Relaxed structures from a DFT study of the gas-phase insertion TaCl5 + SiH2 → Ta(SiH2Cl)Cl4

They can include metastable forms and fragments. Learned potentials proposed many of the starting structures.

A free molecule (5 Cl, 2 H, 1 Si and 1 Ta atoms, singlet), relaxed in ωB97X-D3(BJ):
9
pbc="F F F"
Ta -0.075 -0.32 -1.012
Cl 1.412 0.035 -2.678
Cl -1.007 1.786 -1.19
Cl 1.12 -2.083 -0.116
Cl -1.893 -1.523 -1.722
Si 0.417 0.595 1.324
H 0.175 1.998 1.728
H 1.303 -0.075 2.301
Cl -1.451 -0.413 1.365

The reactants' complex (5 Cl, 2 H, 1 Si and 1 Ta atoms, singlet), relaxed in ωB97X-D3(BJ):
9
pbc="F F F"
Ta 0.58 0.291 -0.589
Cl 0.455 -0.532 -2.697
Cl 2.04 -1.376 0.051
Cl 2.089 1.982 -0.649
Cl -1.318 1.549 -0.882
Cl 0.24 0.64 1.856
Si -1.117 -1.19 1.596
H -2.298 -0.285 1.303
H -0.67 -1.08 0.011
